Relaxed point defects in LiCa2NaMn2V4P6O24 (P1)

Each is one defect in a periodic cell, named by the atoms that it adds and removes. Nearby atoms may have rearranged, and its site needn't be the most stable one. Unless it was free, the lattice is the bulk crystal's, which may come from another functional.

One Mn vacancy (Ca6Li3Mn5Na3O72P18V12, net moment 4.3 μB), relaxed in r2SCAN+U:
119
Lattice="-6.4563 -6.626 -5.964 1.4599 10.5459 -6.1322 12.0184 12.5012 -12.2168" pbc="T T T"
Ca 7 15.522 -22.787
O 4.987 14.291 -21.889
O 6.044 12.515 -20.569
O 6.142 9.62 -19.321
V 5.083 11.484 -18.933
O 8.067 14.626 -18.875
O 3.944 8.18 -18.431
O 6.78 12.108 -17.965
P 7.79 15.294 -17.491
V 5.594 8.924 -17.355
O 8.724 16.471 -17.248
O 4.528 10.746 -17.052
Mn 10.889 16.34 -16.823
P 7.351 11.448 -16.677
O 8.863 11.629 -16.73
Mn 2.571 7.782 -16.623
O 7.105 9.949 -16.536
O 7.977 14.277 -16.348
O 10.709 18.453 -16.302
O 2.353 9.912 -16.168
V 9.839 13.276 -16.053
P 11.857 19.4 -15.997
P 3.493 10.894 -15.924
O 4.656 7.99 -15.703
O 6.658 12.067 -15.422
Na 8.565 17.932 -15.417
Na 0.039 9.086 -15.06
O 2.277 6.266 -14.877
O 10.492 14.957 -14.95
O 5.725 6.075 -14.541
O 4.174 10.659 -14.537
P 5.348 7.592 -14.378
V 7.271 13.739 -14.445
V -1.01 5.113 -14.28
O 9.163 12.718 -14.07
O 0.816 4.045 -14.046
O 6.536 8.493 -14.048
Mn 6.274 10.668 -13.797
P 9.765 15.554 -13.696
O 9.968 17.058 -13.718
Ca 3.967 4.58 -13.591
P 1.602 6.824 -13.578
O 1.753 8.333 -13.632
O 8.258 15.338 -13.63
O 0.1 6.611 -13.438
O 0.105 1.811 -13.206
O 4.335 7.685 -13.218
O 8.453 10.462 -13.221
V 3.24 9.515 -12.964
P 0.937 3.045 -12.881
P 9.305 11.695 -12.918
O 10.843 11.388 -12.787
O 6.342 12.695 -12.824
O 2.48 2.813 -12.666
O -2.06 4.072 -12.742
Li 8.019 8.451 -12.615
O 2.349 6.053 -12.419
O 4.914 10.238 -11.916
Li -0.582 7.517 -11.789
O 0.462 3.679 -11.561
O 8.918 12.35 -11.573
O 4.463 13.633 -11.547
P -2.422 4.783 -11.405
O 4.81 5.143 -11.444
P 6.006 13.314 -11.441
V 3.767 7.017 -11.305
O -1.674 6.057 -11.216
O 6.891 14.499 -11.111
O 2.716 8.825 -10.987
O 7.046 9.642 -10.756
O -1.279 1.166 -10.685
P 5.535 9.494 -10.69
P -2.78 0.906 -10.565
Ca 2.451 4.161 -10.572
O 5.297 7.988 -10.596
Ca 3.294 11.61 -10.632
O -2.939 -0.597 -10.506
O 6.131 12.268 -10.307
O -2.226 3.801 -10.214
O 0.465 8.064 -10.163
V 8.011 11.277 -9.988
V -0.388 2.772 -9.889
P 1.642 8.928 -9.863
O 1.566 1.848 -9.721
O 2.971 6.165 -9.6
O 4.795 10.094 -9.443
O -3.507 1.502 -9.314
Na -1.534 7.306 -9.251
O 0.495 4.265 -8.76
O 3.861 4.175 -8.467
O 2.319 8.637 -8.486
P -4.851 -2.971 -8.261
V -2.866 3.172 -8.227
P 3.555 5.699 -8.249
O -3.668 -2.057 -8.002
O -0.985 2.165 -7.94
O 4.72 6.587 -7.841
Ca 2.011 2.714 -7.555
P -0.275 4.932 -7.568
O -0.126 6.441 -7.613
Mn 4.361 8.73 -7.638
O -1.791 4.749 -7.488
Mn -3.844 0.015 -7.378
O 2.467 5.746 -7.156
O -1.702 -0.054 -7.065
V 1.386 7.549 -6.908
P -0.849 1.164 -6.77
O 0.69 0.866 -6.604
Li 6.101 6.567 -6.377
O 0.334 4.213 -6.307
O 3.014 8.275 -5.819
O -5.455 -5.551 -5.373
O -1.275 1.835 -5.442
V 1.94 4.985 -5.226
O 0.885 6.82 -4.914
O -0.156 -0.07 -3.635
O 0.915 3.984 -3.649
O 1.997 2.135 -2.412
Ca -0.021 0.905 -1.512
